Relaxed surfaces of Ba3AlNO3HF (Pnma)

Miller indices refer to the conventional cell with roughly a = 10.7 Å, b = 8.2 Å, c = 7.3 Å. A slab's termination, or an adsorbate's site, needn't be the most stable one. Unless it was free, the lattice is the bulk crystal's, which may come from another functional.

A (201) slab (12 Al, 36 Ba, 12 F, 12 H, 12 N and 36 O atoms), relaxed in r2SCAN+rVV10:
120
Lattice="8.1279 0 0 0 18.2636 0 0 0 31.1347" pbc="T T F"
F 2.032 3.619 8.349
H 2.032 0.97 8.656
O 6.096 15.67 9.446
N 2.032 0.579 9.595
F 6.096 0.677 9.711
Ba 4.166 2.642 9.664
Ba 8.026 2.642 9.664
H 2.032 8.505 9.697
Ba 2.032 5.606 10.026
Ba 4.096 16.962 10.246
Ba 8.096 16.962 10.246
O 4.52 5.21 10.582
O 7.672 5.21 10.582
N 2.032 8.237 10.687
Al 6.096 14.685 10.889
Ba 2.032 12.939 11.046
O 4.634 13.75 11.219
O 7.558 13.75 11.219
Al 2.032 1.256 11.327
O 2.032 3.053 11.304
Al 6.096 4.879 11.29
O 6.096 3.093 11.497
Ba 6.096 11.494 11.471
Al 2.032 9.753 11.774
O 0.557 10.721 11.77
O 3.507 10.721 11.77
F 2.032 15.86 11.892
O 0.513 0.795 12.066
O 3.551 0.795 12.066
N 6.096 16.204 12.062
Ba 4.142 7.573 12.347
Ba 8.05 7.573 12.347
Ba 6.096 0.572 12.841
F 2.032 5.691 12.868
N 6.096 5.441 13.062
H 6.096 16.33 13.073
Ba 0.134 3.591 13.231
Ba 3.93 3.591 13.231
H 2.032 11.987 13.308
O 2.032 8.92 13.395
O 6.096 9.151 13.392
H 6.096 6.334 13.543
N 2.032 12.912 13.727
Ba 4.235 14.655 13.707
Ba 7.957 14.655 13.707
F 6.096 12.479 13.948
H 2.032 1.954 13.98
Ba 2.032 17.652 14.136
Ba 0.154 10.691 14.489
Ba 3.91 10.691 14.489
F 6.096 2.467 14.738
O 4.604 17.488 14.857
O 7.588 17.488 14.857
N 2.032 2.06 14.99
Al 6.096 8.48 15.056
Ba 2.032 6.878 15.308
O 4.609 7.576 15.292
O 7.583 7.576 15.292
O 2.032 15.159 15.428
Al 2.032 13.377 15.528
Al 6.096 16.939 15.606
O 6.096 15.157 15.707
O 0.545 4.476 15.843
O 3.519 4.476 15.843
Ba 6.096 5.175 15.827
Al 2.032 3.573 16.079
N 6.096 9.992 16.145
O 0.54 12.828 16.277
O 3.524 12.828 16.277
F 2.032 9.585 16.397
Ba 4.218 1.362 16.645
Ba 7.974 1.362 16.645
Ba 6.096 12.664 16.999
H 6.096 10.099 17.155
F 2.032 17.837 17.187
Ba 0.171 15.661 17.428
Ba 3.893 15.661 17.428
N 6.096 17.404 17.408
H 2.032 5.718 17.592
O 2.032 2.901 17.743
O 6.096 3.133 17.739
H 6.096 0.065 17.827
Ba 4.198 8.462 17.904
Ba 7.994 8.462 17.904
N 2.032 6.611 18.073
H 2.032 13.986 18.062
F 6.096 6.361 18.267
Ba 2.032 11.48 18.294
Ba 0.078 4.48 18.788
Ba 3.986 4.48 18.788
O 4.577 11.257 19.069
O 7.614 11.257 19.069
N 2.032 14.112 19.072
F 6.096 14.456 19.243
O 4.621 1.331 19.365
O 7.571 1.331 19.365
Al 6.096 2.3 19.361
O 2.032 8.96 19.638
Ba 2.032 0.558 19.663
Al 2.032 7.174 19.845
O 6.096 8.999 19.831
Al 6.096 10.796 19.808
O 0.57 16.566 19.916
O 3.494 16.566 19.916
Ba 6.096 17.377 20.089
Al 2.032 15.631 20.246
N 6.096 3.816 20.448
O 0.456 6.842 20.552
O 3.608 6.842 20.552
Ba 0.032 13.354 20.889
Ba 4.032 13.354 20.889
Ba 6.096 6.447 21.109
H 6.096 3.548 21.438
F 2.032 11.376 21.423
Ba 0.102 9.41 21.47
Ba 3.962 9.41 21.47
N 6.096 11.474 21.54
O 2.032 14.646 21.689
H 6.096 11.083 22.478
F 6.096 8.434 22.785

A (101) slab (8 Al, 24 Ba, 8 F, 8 H, 8 N and 24 O atoms), relaxed in r2SCAN+rVV10:
80
Lattice="8.1279 0 0 0 12.7828 0 0 0 28.7694" pbc="T T F"
H 2.032 6.773 8.018
F 2.032 1.788 8.263
Ba 6.096 9.67 8.897
N 2.032 6.85 9.041
Ba 2.032 4.154 9.285
O 0.43 9.392 9.373
O 3.634 9.392 9.373
Al 2.032 8.653 9.561
Ba 4.107 1.191 9.82
Ba 8.085 1.191 9.82
H 2.032 11.633 9.76
O 4.517 3.928 9.928
O 7.675 3.928 9.928
F 6.096 12.024 9.968
N 2.032 12.206 10.595
Al 6.096 3.81 10.695
Ba 4.096 6.731 10.856
Ba 8.096 6.731 10.856
O 6.096 8.556 11.239
O 2.032 2.218 11.336
O 6.096 2.168 11.445
O 2.032 8.368 11.4
Ba 0.251 10.394 11.823
Ba 3.813 10.394 11.823
Al 2.032 0.554 11.994
F 2.032 5.17 11.975
N 6.096 4.91 12.21
H 6.096 5.92 12.318
O 0.527 0.368 12.867
O 3.537 0.368 12.867
Ba 0.134 3.276 12.97
Ba 3.93 3.276 12.97
Al 6.096 8.521 13.042
N 6.096 10.325 13.492
Ba 6.096 0.296 13.558
O 4.612 7.753 13.583
O 7.579 7.753 13.583
Ba 2.032 7.103 13.896
F 2.032 10.075 14
H 2.032 2.065 14.34
H 6.096 10.718 14.43
F 6.096 2.708 14.769
Ba 6.096 5.679 14.873
O 0.548 5.03 15.186
O 3.515 5.03 15.186
Ba 2.032 12.487 15.211
N 2.032 2.458 15.277
Al 2.032 4.262 15.727
Ba 4.198 9.507 15.8
Ba 7.994 9.507 15.8
O 4.591 12.415 15.902
O 7.601 12.415 15.902
H 2.032 6.863 16.452
N 2.032 7.872 16.559
F 6.096 7.613 16.795
Al 6.096 12.228 16.775
Ba 4.315 2.389 16.947
Ba 7.877 2.389 16.947
O 2.032 10.614 17.324
O 6.096 4.415 17.37
O 6.096 10.565 17.434
O 2.032 4.227 17.531
Ba 0.032 6.052 17.913
Ba 4.032 6.052 17.913
Al 2.032 8.973 18.074
N 6.096 0.577 18.175
F 2.032 0.759 18.802
O 0.453 8.855 18.842
O 3.611 8.855 18.842
Ba 0.043 11.592 18.949
Ba 4.021 11.592 18.949
H 6.096 1.15 19.009
Al 6.096 4.13 19.208
O 4.494 3.391 19.397
O 7.698 3.391 19.397
Ba 6.096 8.629 19.485
N 6.096 5.933 19.728
Ba 2.032 3.113 19.872
F 6.096 10.995 20.506
H 6.096 6.01 20.751
